Relaxed structures: P63/mmc Ti3AlC2(0001) on Pna21 ZnGeN2(120)

8 cells of Ti3AlC2(0001) on 1 of ZnGeN2(120), with [1-100] along [001]; the film is strained by +3.0% and −2.5% in the plane and +0.0% along its normal. The learned potential PET-MAD placed the film on the substrate, for up to three pairs of terminations. DFT then relaxed up to 6 Å on each side of the interface, with the rest of the substrate held and the rest of the film rigid, and the same atoms of each slab alone.

The interface (16 Al, 32 C, 28 Ge, 56 N, 48 Ti and 28 Zn atoms), relaxed in r2SCAN+rVV10:
208
Lattice="5.1819 0 0 0 12.6315 0 0 0 50.4" pbc="T T F"
N 3.259 1.27 7.235
N 3.144 10.575 7.295
N 3.312 4.528 7.46
N 3.149 7.552 7.517
Zn 4.992 10.712 7.579
Ge 4.92 1.263 7.656
Ge 5.034 4.415 7.713
Zn 5.046 7.581 7.667
N 0.6 2.831 8.107
Zn 2.563 12.243 8.06
Zn 2.576 2.815 8.191
N 0.751 5.887 8.188
Ge 2.614 6.019 8.284
Ge 2.618 9.168 8.251
N 0.573 12.432 8.337
N 0.742 9.143 8.426
N 3.318 9.197 10.031
N 3.135 5.905 10.097
Ge 5.167 9.221 10.142
N 3.146 2.844 10.245
Zn 5.158 6.048 10.215
Ge 5.171 12.347 10.154
N 3.325 12.457 10.159
Zn 5.16 2.831 10.254
N 0.58 10.79 10.947
N 0.744 1.166 11.025
Zn 2.601 7.632 11.05
Zn 2.614 10.775 11.043
Ge 2.61 1.251 11.065
Ge 2.598 4.423 11.069
N 0.569 7.736 11.105
N 0.73 4.434 11.175
N 3.322 4.525 12.773
N 3.152 1.218 12.856
Zn 0.004 1.337 12.906
Ge 0 4.523 12.885
Ge 0 7.679 12.882
N 3.322 7.778 12.934
Zn 0.004 10.805 12.896
N 3.152 10.791 13.025
N 0.561 6.105 13.699
Zn 2.595 2.927 13.818
Zn 2.595 6.091 13.828
N 0.731 9.119 13.789
Ge 2.591 9.217 13.842
Ge 2.591 12.373 13.839
N 0.561 3.047 13.868
N 0.731 12.371 13.95
N 3.322 12.472 15.538
Ge 0 2.995 15.646
N 3.152 9.165 15.62
Ge 0 12.47 15.649
N 3.322 3.093 15.699
Zn 0.004 6.121 15.66
Zn 0.004 9.284 15.67
N 3.152 6.107 15.789
N 0.561 1.421 16.463
Zn 2.595 1.407 16.592
N 0.731 4.434 16.554
Ge 2.591 4.533 16.606
Ge 2.591 7.689 16.603
Zn 2.595 10.874 16.582
N 0.561 10.994 16.633
N 0.731 7.687 16.715
N 3.322 7.787 18.302
Zn 0.004 1.437 18.425
N 3.152 4.481 18.384
Zn 0.004 4.6 18.435
Ge 0 7.786 18.414
Ge 0 10.942 18.411
N 3.322 11.04 18.463
N 3.152 1.423 18.554
N 0.561 9.368 19.228
Zn 2.595 6.19 19.347
N 0.731 12.381 19.318
Ge 2.591 3.005 19.368
N 0.561 6.31 19.397
Zn 2.595 9.354 19.357
Ge 2.591 12.48 19.371
N 0.731 3.003 19.479
N 3.322 3.092 21.065
N 3.149 12.428 21.148
Ge 5.181 3.102 21.177
Ge 5.178 6.264 21.178
N 3.319 6.359 21.209
Zn 5.177 9.38 21.192
Zn 5.18 12.543 21.192
N 3.144 9.37 21.299
N 0.556 4.681 21.994
Zn 2.59 1.501 22.101
Zn 2.583 4.676 22.072
N 0.718 7.703 22.099
Ge 2.578 7.795 22.108
Ge 2.576 10.944 22.108
N 0.563 1.623 22.165
N 0.721 10.957 22.243
N 3.316 11.027 23.799
Ge 0.006 1.562 23.937
N 3.154 7.75 23.866
Ge 5.176 11.035 23.946
N 3.329 1.659 23.988
Zn -0.001 4.71 23.963
N 3.153 4.697 24.006
Zn 5.181 7.867 24.027
N 0.533 12.624 24.786
N 0.715 2.99 24.871
Ge 2.632 3.139 24.91
Ge 2.594 6.279 24.895
Zn 2.628 9.427 24.883
Zn 2.642 12.579 24.89
N 0.688 6.252 25.012
N 0.464 9.619 25.012
Ti 0.886 3.094 26.942
Ti 0.909 9.42 26.919
Ti 0.907 12.569 26.908
Ti 3.482 1.494 26.995
Ti 3.485 4.682 27.019
Ti 0.895 6.272 26.953
Ti 3.475 7.852 27.025
Ti 3.479 10.977 27.004
C 1.754 1.51 27.99
C 4.343 3.092 28.028
C 1.762 4.67 28.006
C 4.345 6.263 28.045
C 1.77 7.837 28.032
C 4.352 9.419 28.046
C 1.753 10.999 28.002
C 4.353 12.563 28.019
Ti 0.027 1.513 29.309
Ti 2.618 3.088 29.326
Ti 0.025 4.676 29.316
Ti 2.619 6.259 29.334
Ti 0.03 7.84 29.321
Ti 2.618 9.418 29.336
Ti 0.031 10.994 29.311
Ti 2.618 12.566 29.327
C 3.48 1.517 30.607
C 0.888 3.095 30.599
C 3.479 4.675 30.613
C 0.889 6.255 30.602
C 3.481 7.835 30.614
C 0.892 9.414 30.605
C 3.481 10.992 30.608
C 0.891 12.571 30.6
Ti 1.741 1.518 31.676
Ti 4.332 3.097 31.676
Ti 1.741 4.676 31.676
Ti 4.332 6.255 31.676
Ti 1.741 7.834 31.676
Ti 4.332 9.413 31.676
Ti 1.741 10.992 31.676
Ti 4.332 12.571 31.676
Al 0.002 1.518 33.96
Al 2.593 3.097 33.96
Al 0.002 4.676 33.96
Al 2.593 6.255 33.96
Al 0.002 7.834 33.96
Al 2.593 9.412 33.96
Al 0.002 10.991 33.96
Al 2.593 12.57 33.96
Ti 1.739 1.519 36.245
Ti 4.33 3.098 36.245
Ti 1.739 4.677 36.245
Ti 4.33 6.256 36.245
Ti 1.739 7.834 36.245
Ti 4.33 9.413 36.245
Ti 1.739 10.992 36.245
Ti 4.33 12.571 36.245
C 3.478 1.519 37.32
C 0.887 3.098 37.32
C 3.478 4.677 37.32
C 0.887 6.256 37.32
C 3.478 7.835 37.32
C 0.887 9.414 37.32
C 3.478 10.993 37.32
C 0.887 12.572 37.32
Ti 0.028 1.519 38.608
Ti 2.619 3.098 38.608
Ti 0.028 4.677 38.608
Ti 2.619 6.256 38.608
Ti 0.028 7.835 38.608
Ti 2.619 9.414 38.608
Ti 0.028 10.992 38.608
Ti 2.619 12.571 38.608
C 1.756 1.518 39.891
C 4.347 3.096 39.891
C 1.756 4.675 39.891
C 4.347 6.254 39.891
C 1.756 7.833 39.891
C 4.347 9.412 39.891
C 1.756 10.991 39.891
C 4.347 12.57 39.891
Ti 3.494 1.517 40.973
Ti 0.902 3.096 40.973
Ti 3.494 4.675 40.973
Ti 0.902 6.254 40.973
Ti 3.494 7.833 40.973
Ti 0.902 9.412 40.973
Ti 3.494 10.991 40.973
Ti 0.902 12.57 40.973
Al 0.069 1.52 43.211
Al 2.66 3.099 43.211
Al 0.069 4.678 43.211
Al 2.66 6.257 43.211
Al 0.069 7.836 43.211
Al 2.66 9.415 43.211
Al 0.069 10.993 43.211
Al 2.66 12.572 43.211

The strained slab of P63/mmc Ti3AlC2(0001) alone (16 Al, 32 C and 48 Ti atoms), relaxed in r2SCAN+rVV10:
96
Lattice="5.1819 0 0 0 12.6315 0 0 0 30.24" pbc="T T F"
Ti 3.462 1.517 7.012
Ti 0.872 3.096 7.012
Ti 3.462 4.675 7.012
Ti 0.872 6.254 7.012
Ti 3.462 7.833 7.012
Ti 0.872 9.412 7.012
Ti 3.462 10.991 7.012
Ti 0.872 12.57 7.012
C 1.719 1.517 8.025
C 4.31 3.096 8.025
C 1.719 4.675 8.025
C 4.31 6.254 8.025
C 1.719 7.833 8.025
C 4.31 9.412 8.025
C 1.719 10.991 8.025
C 4.31 12.57 8.025
Ti 5.174 1.517 9.355
Ti 2.583 3.096 9.355
Ti 5.174 4.675 9.355
Ti 2.583 6.254 9.355
Ti 5.174 7.833 9.355
Ti 2.583 9.412 9.355
Ti 5.174 10.991 9.355
Ti 2.583 12.57 9.355
C 3.444 1.517 10.632
C 0.853 3.096 10.632
C 3.444 4.675 10.632
C 0.853 6.254 10.632
C 3.444 7.833 10.632
C 0.853 9.412 10.632
C 3.444 10.991 10.632
C 0.853 12.57 10.632
Ti 1.704 1.517 11.701
Ti 4.295 3.096 11.701
Ti 1.704 4.675 11.701
Ti 4.295 6.254 11.701
Ti 1.704 7.833 11.701
Ti 4.295 9.412 11.701
Ti 1.704 10.991 11.701
Ti 4.295 12.57 11.701
Al 5.147 1.517 13.985
Al 2.557 3.096 13.985
Al 5.147 4.675 13.985
Al 2.557 6.254 13.985
Al 5.147 7.833 13.985
Al 2.557 9.412 13.985
Al 5.147 10.991 13.985
Al 2.557 12.57 13.985
Ti 1.703 1.518 16.27
Ti 4.294 3.097 16.27
Ti 1.703 4.676 16.27
Ti 4.294 6.255 16.27
Ti 1.703 7.834 16.27
Ti 4.294 9.413 16.27
Ti 1.703 10.992 16.27
Ti 4.294 12.571 16.27
C 3.441 1.518 17.345
C 0.85 3.097 17.345
C 3.441 4.676 17.345
C 0.85 6.255 17.345
C 3.441 7.834 17.345
C 0.85 9.413 17.345
C 3.441 10.992 17.345
C 0.85 12.571 17.345
Ti 5.173 1.518 18.633
Ti 2.583 3.097 18.633
Ti 5.173 4.676 18.633
Ti 2.583 6.255 18.633
Ti 5.173 7.834 18.633
Ti 2.583 9.413 18.633
Ti 5.173 10.992 18.633
Ti 2.583 12.571 18.633
C 1.72 1.517 19.917
C 4.311 3.096 19.917
C 1.72 4.675 19.917
C 4.311 6.254 19.917
C 1.72 7.832 19.917
C 4.311 9.411 19.917
C 1.72 10.99 19.917
C 4.311 12.569 19.917
Ti 3.457 1.516 20.998
Ti 0.866 3.095 20.998
Ti 3.457 4.674 20.998
Ti 0.866 6.253 20.998
Ti 3.457 7.832 20.998
Ti 0.866 9.411 20.998
Ti 3.457 10.99 20.998
Ti 0.866 12.569 20.998
Al 0.033 1.519 23.237
Al 2.624 3.098 23.237
Al 0.033 4.677 23.237
Al 2.624 6.256 23.237
Al 0.033 7.835 23.237
Al 2.624 9.414 23.237
Al 0.033 10.993 23.237
Al 2.624 12.572 23.237
